Relaxed surfaces of Hf5GaGe3 (P63/mcm)

Miller indices refer to the conventional cell with roughly a = 8.2 Å, c = 5.6 Å. A slab's termination, or an adsorbate's site, needn't be the most stable one. Unless it was free, the lattice is the bulk crystal's, which may come from another functional.

A (10-10) slab (4 Ga, 12 Ge and 20 Hf atoms), relaxed in r2SCAN with the first 12 atoms held:
36
Lattice="5.6309 0 0 0 8.2137 0 0 0 27.2769" pbc="T T F"
Ge 4.223 0.925 12.664
Hf 1.408 1.856 12.664
Ga 0 4.107 12.664
Ga 2.815 4.107 12.664
Hf 4.223 6.358 12.664
Ge 1.408 7.288 12.664
Hf 4.223 2.981 14.613
Hf 1.408 5.233 14.613
Hf 0 0 15.035
Hf 2.815 0 15.035
Ge 1.408 2.516 15.419
Ge 4.223 5.698 15.419
Hf 1.408 1.142 7.72
Hf 4.223 7.072 7.72
Ge 4.223 1.61 7.842
Ge 1.408 6.604 7.842
Hf 0 4.107 8.06
Hf 2.815 4.107 8.06
Ge 1.408 2.549 10.007
Ge 4.223 5.665 10.007
Hf 0 0 10.248
Hf 2.815 0 10.248
Hf 4.223 2.903 10.661
Hf 1.408 5.311 10.661
Ge 4.223 1.581 16.988
Ge 1.408 6.633 16.988
Hf 0 4.107 17.351
Hf 2.815 4.107 17.351
Hf 1.408 1.002 17.873
Hf 4.223 7.212 17.873
Hf 4.223 2.368 19.589
Ge 1.408 3.061 19.648
Ge 4.223 5.152 19.648
Hf 1.408 5.846 19.589
Ga 0 0 20.293
Ga 2.815 0 20.293

A (10-10) slab (4 Ga, 12 Ge and 20 Hf atoms), relaxed in r2SCAN:
36
Lattice="5.6309 0 0 0 8.2137 0 0 0 27.6237" pbc="T T F"
Ge 1.408 2.427 7.53
Ge 4.223 5.787 7.53
Hf 0 0 8.045
Hf 2.815 0 8.045
Hf 4.223 2.931 8.153
Hf 1.408 5.283 8.153
Ga 0 4.107 10.105
Ga 2.815 4.107 10.105
Ge 4.223 0.987 10.303
Ge 1.408 7.227 10.303
Hf 1.408 1.831 10.377
Hf 4.223 6.383 10.377
Hf 4.223 3.061 12.15
Hf 1.408 5.152 12.15
Hf 0 0 12.626
Hf 2.815 0 12.626
Ge 1.408 2.498 13.077
Ge 4.223 5.716 13.077
Ge 4.223 1.609 14.546
Ge 1.408 6.605 14.546
Hf 0 4.107 14.997
Hf 2.815 4.107 14.997
Hf 1.408 1.046 15.474
Hf 4.223 7.168 15.474
Hf 4.223 2.276 17.247
Hf 1.408 5.937 17.247
Ge 1.408 3.12 17.321
Ge 4.223 5.094 17.321
Ga 0 0 17.519
Ga 2.815 0 17.519
Hf 1.408 1.176 19.471
Hf 4.223 7.038 19.471
Hf 0 4.107 19.579
Hf 2.815 4.107 19.579
Ge 4.223 1.68 20.094
Ge 1.408 6.533 20.094

A (0001) slab (8 Ga, 24 Ge and 40 Hf atoms), relaxed in r2SCAN:
72
Lattice="8.2137 0 0 0 14.2266 0 0 0 26.2617" pbc="T T F"
Ga 1.153 12.348 6.904
Hf 0.146 9.81 7.604
Hf 3.86 11.915 7.61
Ge 5.686 9.92 8.614
Ge 0.938 7.255 8.734
Ge 5.046 14.22 8.785
Ge 1.594 2.775 8.888
Ge 5.69 4.445 8.871
Hf 2.204 0.026 8.976
Hf 7.146 1.957 9.03
Hf 3.016 5.236 9.027
Hf 7.136 12.328 8.987
Hf 6.343 7.179 9.059
Hf 3.006 9.118 9.056
Ge 1.635 11.47 9.277
Hf 4.135 2.404 10.1
Hf 0.008 4.822 10.106
Ga 0.008 0.002 10.371
Ga 4.113 7.177 10.351
Hf 8.17 9.532 10.353
Hf 4.143 11.884 10.361
Ge 2.502 4.381 11.65
Ge 3.18 0.052 11.704
Hf 1.115 2.004 11.73
Ge 6.62 2.809 11.667
Hf 5.219 5.178 11.727
Hf 1.819 7.13 11.719
Ge 7.272 7.136 11.718
Hf 5.941 0.071 11.755
Hf 5.267 9.148 11.774
Ge 2.521 9.893 11.781
Ge 6.646 11.542 11.762
Hf 1.152 12.322 11.886
Hf 4.103 2.412 13.072
Hf 8.207 4.783 13.075
Ga 4.113 7.182 13.094
Ga 8.208 0.069 13.168
Hf 0.004 9.526 13.189
Hf 4.114 11.896 13.186
Hf 2.955 5.209 14.376
Hf 2.288 0.017 14.543
Ge 5.049 0.023 14.543
Hf 7.054 2.035 14.488
Ge 1.586 2.78 14.481
Ge 5.675 4.429 14.5
Hf 6.38 7.184 14.506
Hf 2.992 9.117 14.531
Hf 7.101 12.292 14.535
Ge 0.927 7.166 14.558
Ge 5.7 9.923 14.595
Ge 1.605 11.494 14.612
Ga 8.208 0.064 15.911
Hf 4.151 2.419 15.909
Hf 8.178 4.771 15.901
Ga 4.099 7.115 15.89
Hf 8.186 9.517 16.161
Hf 4.099 11.935 16.156
Ge 2.472 4.357 16.985
Hf 5.977 0.066 17.203
Hf 1.101 2.005 17.206
Hf 5.175 9.07 17.231
Hf 1.091 12.349 17.235
Hf 5.185 5.215 17.275
Hf 1.902 7.139 17.286
Ge 2.513 9.888 17.373
Ge 6.631 11.558 17.39
Ge 3.169 0.141 17.528
Ge 7.275 7.107 17.477
Ge 6.635 2.807 17.647
Hf 3.961 2.696 18.658
Hf 0.247 4.802 18.652
Ga 2.954 5.235 19.358

A (11-22) slab (10 Ga, 30 Ge and 50 Hf atoms), relaxed in r2SCAN:
90
Lattice="9.9585 0 0 0 14.2266 0 0 0 25.5643" pbc="T T F"
Ga 3.571 0 7.448
Ga 8.276 7.113 7.537
Ge 6.354 0 7.691
Hf 1.611 1.835 7.918
Ge 5.961 4.472 7.887
Ge 5.961 9.754 7.887
Hf 1.611 12.392 7.918
Hf 7.904 2.309 8.146
Hf 3.131 4.725 8.149
Hf 3.131 9.501 8.149
Hf 7.904 11.918 8.146
Hf 0.941 7.113 8.197
Ge 0.301 4.304 8.297
Ge 0.301 9.922 8.297
Hf 5.589 7.113 8.415
Ge 9.695 0 8.669
Hf 4.835 2.096 8.803
Hf 4.835 12.13 8.803
Hf 8.024 5.216 9.83
Ge 3.214 7.113 9.755
Hf 8.024 9.011 9.83
Ge 2.662 2.762 10.294
Ge 2.662 11.465 10.294
Ga 4.813 0 10.433
Hf 7.449 0 10.384
Hf 9.729 2.373 10.413
Hf 9.729 11.854 10.413
Hf 2.163 0 10.491
Hf 4.729 4.765 10.526
Ga 9.722 7.113 10.481
Hf 4.729 9.461 10.526
Ge 6.887 2.791 10.734
Ge 6.887 11.435 10.734
Hf 1.524 5.178 10.951
Hf 1.524 9.049 10.951
Ge 6.392 7.113 11.124
Ge 9.811 0 12.126
Hf 4.635 1.958 12.259
Hf 4.635 12.269 12.259
Ge 9.246 4.368 12.456
Ge 9.246 9.858 12.456
Hf 4.044 7.113 12.624
Ga 6.368 0 12.782
Hf 1.388 2.374 12.782
Hf 6.368 4.749 12.782
Ga 1.388 7.113 12.782
Hf 6.368 9.478 12.782
Hf 1.388 11.853 12.782
Hf 8.691 7.113 12.94
Ge 3.489 4.368 13.108
Ge 3.489 9.858 13.108
Hf 8.1 1.958 13.305
Hf 8.1 12.269 13.305
Ge 2.924 0 13.438
Ge 6.343 7.113 14.44
Hf 1.253 5.178 14.613
Hf 1.253 9.049 14.613
Ge 5.848 2.791 14.831
Ge 5.848 11.435 14.831
Hf 8.007 4.765 15.038
Hf 8.007 9.461 15.038
Hf 0.614 0 15.073
Ga 7.922 0 15.131
Ga 3.013 7.113 15.083
Hf 5.287 0 15.18
Hf 3.006 2.373 15.152
Hf 3.006 11.854 15.152
Ge 0.115 2.762 15.27
Ge 0.115 11.465 15.27
Hf 4.712 5.216 15.734
Hf 4.712 9.011 15.734
Ge 9.521 7.113 15.809
Hf 7.9 2.096 16.761
Hf 7.9 12.13 16.761
Ge 3.04 0 16.896
Hf 7.146 7.113 17.149
Ge 2.476 4.304 17.268
Ge 2.476 9.922 17.268
Hf 4.832 2.309 17.418
Hf 9.604 4.725 17.415
Hf 1.836 7.113 17.367
Hf 9.604 9.501 17.415
Hf 4.832 11.918 17.418
Hf 1.166 1.835 17.646
Hf 1.166 12.392 17.646
Ge 6.774 4.472 17.677
Ge 6.774 9.754 17.677
Ge 6.382 0 17.873
Ga 4.459 7.113 18.027
Ga 9.164 0 18.116

A (10-11) slab (12 Ga, 36 Ge and 60 Hf atoms), relaxed in r2SCAN:
108
Lattice="9.9585 0 0 3.1839 14.9654 0 0 0 28.245" pbc="T T F"
Ga 3.318 14.711 7.293
Hf 11.359 12.989 7.891
Hf 4.96 5.528 7.972
Ge 6.454 0.053 8.134
Ge 3.125 7.505 8.126
Hf 1.468 5.197 8.342
Hf 8.055 12.675 8.344
Ge 9.368 3.263 8.647
Ge 5.992 10.658 8.649
Ga 8.151 8.497 8.816
Hf 5 13.214 8.839
Hf 6.511 2.903 8.876
Hf 8.221 5.794 8.852
Hf 3.153 10.305 8.885
Ga 1.644 0.979 9.024
Ge 3.716 3.376 9.098
Ge 10.239 10.808 9.068
Hf 4.26 0.583 9.73
Hf 8.854 0.721 9.66
Hf 10.805 8.064 9.675
Hf 5.543 8.164 9.749
Ge 12.651 13.02 10.331
Ge 6.065 5.533 10.444
Hf 3.144 5.876 10.511
Hf 9.724 13.361 10.504
Hf 1.435 3.078 10.833
Hf 7.996 10.541 10.849
Ge 10.236 5.646 10.887
Ge 6.892 13.117 10.926
Hf 8.106 3.678 11.216
Hf 4.728 11.167 11.208
Ge 6.622 1.227 11.308
Ge 3.235 8.696 11.281
Hf 4.923 3.449 11.816
Hf 11.512 10.948 11.766
Hf 8.027 6.984 11.928
Ga 9.795 8.946 11.945
Hf 4.642 14.462 11.897
Ga 3.208 1.462 11.969
Ge 9.724 1.631 12.494
Ge 6.324 9.102 12.507
Hf 11.349 14.147 12.647
Hf 4.754 6.665 12.676
Ge 2.663 4.653 13.033
Hf 11.482 7.208 13.028
Ge 9.242 12.14 13.038
Hf 8.092 14.698 13.039
Hf 9.753 4.404 13.401
Hf 6.365 11.878 13.417
Ge 6.916 4.903 13.54
Ge 3.536 12.386 13.533
Hf 7.43 2.154 13.973
Hf 4.034 9.631 13.96
Ga 11.34 9.649 14.095
Ga 4.783 2.157 14.15
Hf 2.13 2.175 14.285
Hf 8.693 9.652 14.272
Ge 9.207 6.903 14.705
Ge 5.812 14.386 14.712
Hf 6.37 7.402 14.844
Hf 12.942 14.894 14.828
Hf 4.641 4.599 15.217
Ge 3.501 7.153 15.212
Hf 11.214 12.074 15.206
Ge 10.064 14.632 15.207
Hf 1.41 5.142 15.569
Hf 7.957 12.625 15.598
Ge 9.798 2.705 15.738
Ge 6.399 10.176 15.751
Ga 6.328 2.861 16.3
Hf 8.096 4.823 16.317
Ga 2.957 10.345 16.276
Hf 4.706 12.31 16.348
Hf 11.2 8.358 16.429
Hf 4.61 0.858 16.479
Ge 9.501 10.579 16.937
Hf 1.437 0.639 17.037
Ge 2.93 3.111 16.964
Hf 8.016 8.128 17.029
Ge 12.415 13.655 17.319
Hf 8.127 1.266 17.396
Ge 5.887 6.161 17.358
Hf 4.729 8.729 17.412
Hf 3.02 5.931 17.734
Hf 9.582 13.411 17.741
Ge 10.058 6.274 17.801
Ge 6.656 13.752 17.914
Hf 10.58 3.643 18.496
Hf 11.863 11.223 18.515
Hf 5.317 3.742 18.57
Hf 7.269 11.085 18.585
Ge 2.448 8.431 19.147
Ge 5.883 0.998 19.177
Ga 4.521 10.827 19.221
Hf 3.011 1.502 19.36
Ga 7.972 3.31 19.429
Hf 7.901 6.012 19.393
Hf 9.612 8.903 19.369
Hf 4.349 13.558 19.406
Ge 10.131 1.148 19.596
Ge 6.755 8.544 19.598
Hf 4.696 6.609 19.903
Hf 11.252 14.097 19.901
Ge 3.039 4.302 20.119
Ge 9.668 11.754 20.111
Hf 11.163 6.279 20.273
Hf 7.948 13.783 20.354
Ga 6.03 12.061 20.952

A (10-12) slab (8 Ga, 24 Ge and 40 Hf atoms), relaxed in r2SCAN:
72
Lattice="8.2137 0 0 0 15.3004 0 0 0 25.4713" pbc="T T F"
Ga 1.135 13.178 7.63
Ge 1.426 2.844 7.914
Ge 2.546 10.663 7.89
Hf 7.045 2.244 8.313
Hf 0.077 5.204 8.405
Hf 5.155 9.92 8.356
Hf 3.964 12.969 8.372
Ge 5.011 0.387 8.678
Ge 7.248 8.083 8.669
Hf 2.176 0.369 8.866
Hf 1.804 8.215 9.003
Hf 3.97 3.067 9.127
Hf 0.006 10.848 9.124
Hf 7.162 14.002 9.478
Ge 2.549 5.634 9.748
Hf 5.223 6.42 9.663
Ge 1.599 13.249 10.138
Ga 0.008 1.004 10.203
Ga 4.037 8.652 10.228
Ge 6.524 4.104 10.265
Ge 5.706 11.788 10.296
Hf 1.073 3.419 10.743
Hf 2.986 11.027 10.782
Hf 8.191 6.478 10.964
Hf 4.112 14.124 10.973
Ge 3.131 1.533 11.379
Hf 5.904 1.616 11.415
Hf 6.352 9.256 11.425
Ge 0.894 9.219 11.457
Hf 4.054 4.273 11.814
Hf 8.162 11.892 11.879
Hf 1.137 15.045 12.247
Hf 2.876 7.375 12.263
Ge 6.625 14.324 12.39
Ge 5.643 6.692 12.457
Ga 8.187 2.094 12.713
Ga 4.08 9.7 12.759
Ge 1.536 5.103 13.015
Ge 2.518 12.771 13.081
Hf 6.983 4.42 13.208
Hf 5.244 12.05 13.224
Hf 4.056 15.203 13.592
Hf 8.161 7.522 13.658
Hf 2.245 2.539 14.046
Ge 5.001 2.575 14.015
Hf 1.797 10.178 14.056
Ge 7.238 10.261 14.092
Hf 4.084 5.317 14.507
Hf 0.005 12.971 14.499
Hf 7.093 0.768 14.689
Hf 5.18 8.375 14.729
Ge 1.599 0.007 15.176
Ga 8.143 3.143 15.244
Ge 2.418 7.691 15.207
Ga 4.115 10.791 15.268
Ge 5.706 13.846 15.333
Ge 6.656 6.16 15.723
Hf 1.117 5.374 15.808
Hf 3.055 13.093 15.994
Hf 4.113 0.946 16.347
Hf 8.076 8.727 16.344
Hf 5.911 3.58 16.468
Hf 6.283 11.426 16.605
Ge 3.142 3.711 16.803
Ge 0.904 11.407 16.794
Hf 1.049 1.875 17.115
Hf 4.183 6.591 17.066
Hf 8.071 14.126 17.099
Hf 2.938 9.551 17.159
Ge 6.653 1.132 17.581
Ge 5.533 8.95 17.558
Ga 5.242 13.917 17.841
